Relaxed surfaces of Pd4H3 (Cmmm)

Miller indices refer to the conventional cell with roughly a = 5.7 Å, b = 8.1 Å, c = 2.8 Å. A slab's termination, or an adsorbate's site, needn't be the most stable one. Unless it was free, the lattice is the bulk crystal's, which may come from another functional.

A (110) slab (18 H and 24 Pd atoms), relaxed in PBEsol with the first 18 atoms held:
42
Lattice="2.8522 0 0 0 9.8459 0 0 0 28.2335" pbc="T T F"
H 0 0.807 11.791
H 1.426 3.268 11.791
H 0 5.73 11.791
H 1.426 8.191 11.791
Pd 0 2.436 12.96
Pd 1.426 4.91 12.96
Pd 0 7.359 12.96
Pd 1.426 9.833 12.96
H 0 4.075 14.117
H 0 8.998 14.117
Pd 0 0.79 15.274
Pd 1.426 3.239 15.274
Pd 0 5.713 15.274
Pd 1.426 8.162 15.274
H 0 2.42 16.442
H 1.426 4.881 16.442
H 0 7.343 16.442
H 1.426 9.804 16.442
H 1.426 1.643 7.566
H 0 7.17 7.611
H 0 9.104 7.614
Pd 0 0.834 8.339
Pd 1.426 3.299 8.328
Pd 1.426 8.163 8.274
Pd 0 5.684 8.432
H 0 2.679 9.291
Pd 0 8.987 10.609
Pd 1.426 1.602 10.66
Pd 0 4.087 10.652
Pd 1.426 6.551 10.65
Pd 1.426 1.608 17.587
Pd 0 4.076 17.594
Pd 1.426 6.521 17.583
Pd 0 8.97 17.604
H 0 0.836 18.897
Pd 1.426 4.864 19.828
Pd 0 7.321 19.846
Pd 0 2.449 19.893
Pd 1.426 9.802 19.946
H 0 5.66 20.571
H 1.426 1.708 20.678
H 0 8.875 20.665

A (110) slab (9 H and 12 Pd atoms), relaxed in PBEsol with the first 7 atoms held:
21
Lattice="2.8522 0 0 0 4.9229 0 0 0 27.0765" pbc="T T F"
H 0 2.461 11.791
Pd 1.426 1.626 12.948
Pd 0 4.1 12.948
H 0 0.807 14.117
H 1.426 3.268 14.117
Pd 0 2.436 15.285
Pd 1.426 4.91 15.285
H 0 0.845 7.462
Pd 1.426 0.036 8.292
Pd 0 2.464 8.312
H 0 4.091 9.253
H 1.426 1.782 9.413
Pd 1.426 3.309 10.643
Pd 0 0.826 10.658
H 0 4.118 16.635
Pd 0 0.808 17.574
Pd 1.426 3.239 17.57
H 0 2.427 19.122
H 1.426 4.891 19.11
Pd 1.426 1.607 19.91
Pd 0 4.074 19.918

A (021) slab (15 H and 20 Pd atoms), relaxed in PBEsol with the first 14 atoms held:
35
Lattice="5.7086 0 0 -2.8543 4.9217 0 0 0 24.7456" pbc="T T F"
Pd 1.42 1.653 10.627
Pd 4.289 1.653 10.627
Pd 0 4.106 10.632
Pd 2.854 4.122 10.621
H 1.427 0.018 11.789
H 4.281 0.018 11.789
H 2.854 2.479 11.789
Pd 0 0.853 12.945
Pd 2.854 0.837 12.957
Pd -1.42 3.306 12.951
Pd 1.42 3.306 12.951
H 1.427 1.671 14.113
H 4.281 1.671 14.113
H 2.854 4.132 14.113
H 1.394 1.633 7.463
H 4.314 1.633 7.463
H 0 4.181 7.503
Pd 1.416 0.025 8.276
Pd 4.293 0.025 8.276
Pd 0 2.484 8.267
Pd 2.854 2.452 8.269
H -1.497 3.331 9.257
H 1.497 3.331 9.257
H 2.854 0.845 9.655
Pd 1.436 0.015 15.244
Pd 4.273 0.015 15.244
Pd 0 2.489 15.229
Pd 2.854 2.483 15.242
Pd 1.442 1.657 17.475
Pd 4.266 1.657 17.475
Pd 0 4.142 17.464
Pd 2.854 4.125 17.489
H 0 0.874 18.194
H -1.406 3.296 18.195
H 1.406 3.296 18.195

A (120) slab (21 H and 28 Pd atoms), relaxed in PBEsol with the first 21 atoms held:
49
Lattice="2.8522 0 0 0 13.9537 0 0 0 26.5992" pbc="T T F"
Pd 0 8.15 11.246
Pd 0 1.162 11.254
H 0 4.656 11.25
H 0 11.633 11.25
Pd 1.426 3.494 12.079
H 1.426 6.977 12.071
Pd 1.426 10.46 12.063
H 0 2.321 12.891
Pd 0 5.803 12.895
H 0 9.298 12.891
Pd 0 12.792 12.887
Pd 1.426 1.147 13.704
Pd 1.426 8.135 13.72
H 1.426 11.618 13.712
Pd 0 3.48 14.528
H 0 6.962 14.532
Pd 0 10.445 14.536
H 0 13.939 14.532
Pd 1.426 5.789 15.345
H 1.426 2.306 15.353
Pd 1.426 12.777 15.361
H 1.426 12.294 7.121
Pd 1.426 10.521 7.419
H 0 0.664 7.916
H 0 9.278 7.91
Pd 0 12.841 8.083
H 1.426 2.982 8.71
Pd 1.426 1.185 8.886
Pd 1.426 8.237 8.881
H 0 7.115 9.457
Pd 0 3.481 9.667
Pd 0 10.538 9.723
Pd 1.426 5.831 10.384
Pd 1.426 12.86 10.486
Pd 0 1.149 16.206
Pd 0 8.145 16.205
H 0 11.561 16.378
H 1.426 7.012 16.808
Pd 1.426 10.403 16.9
Pd 1.426 3.449 17.09
H 0 2.295 17.486
Pd 0 5.843 17.747
Pd 0 12.746 17.761
H 0 4.136 18.036
H 1.426 11.836 18.711
Pd 1.426 8.09 18.775
H 0 6.952 19.095
Pd 0 10.487 19.216
H 0 8.836 19.697

A (100) slab (24 H and 32 Pd atoms), relaxed in PBEsol with the first 22 atoms held:
56
Lattice="2.8522 0 0 0 16.0441 0 0 0 25.6972" pbc="T T F"
Pd 0 0 11.414
H 0 2.006 11.421
Pd 0 4.011 11.429
H 0 6.017 11.421
Pd 0 8.022 11.414
H 0 10.028 11.421
Pd 0 12.033 11.429
H 0 14.039 11.421
H 1.426 0 12.849
Pd 1.426 2.015 12.849
Pd 1.426 6.007 12.849
H 1.426 8.022 12.849
Pd 1.426 10.037 12.849
Pd 1.426 14.029 12.849
Pd 0 0 14.283
H 0 2.006 14.276
Pd 0 4.011 14.269
H 0 6.017 14.276
Pd 0 8.022 14.283
H 0 10.028 14.276
Pd 0 12.033 14.269
H 0 14.039 14.276
H 0 2.981 7.059
H 0 13.063 7.059
Pd 1.426 1.949 7.348
Pd 1.426 14.095 7.348
H 1.426 0 7.473
Pd 0 4.043 8.546
Pd 0 12.002 8.546
Pd 0 0 8.647
H 0 6.156 8.727
Pd 0 8.022 8.721
H 0 9.888 8.727
H 1.426 3.988 9.797
H 1.426 12.056 9.797
Pd 1.426 5.994 9.945
Pd 1.426 10.05 9.945
Pd 1.426 2.015 10.047
Pd 1.426 14.03 10.047
Pd 1.426 6.008 15.651
Pd 1.426 10.037 15.651
Pd 1.426 2.028 15.752
Pd 1.426 14.016 15.752
H 1.426 4.034 15.9
H 1.426 12.01 15.9
Pd 0 0 16.976
H 0 1.866 16.97
H 0 14.178 16.97
Pd 0 8.022 17.051
Pd 0 3.979 17.151
Pd 0 12.065 17.151
H 1.426 8.022 18.225
Pd 1.426 6.073 18.349
Pd 1.426 9.971 18.349
H 0 5.041 18.638
H 0 11.003 18.638
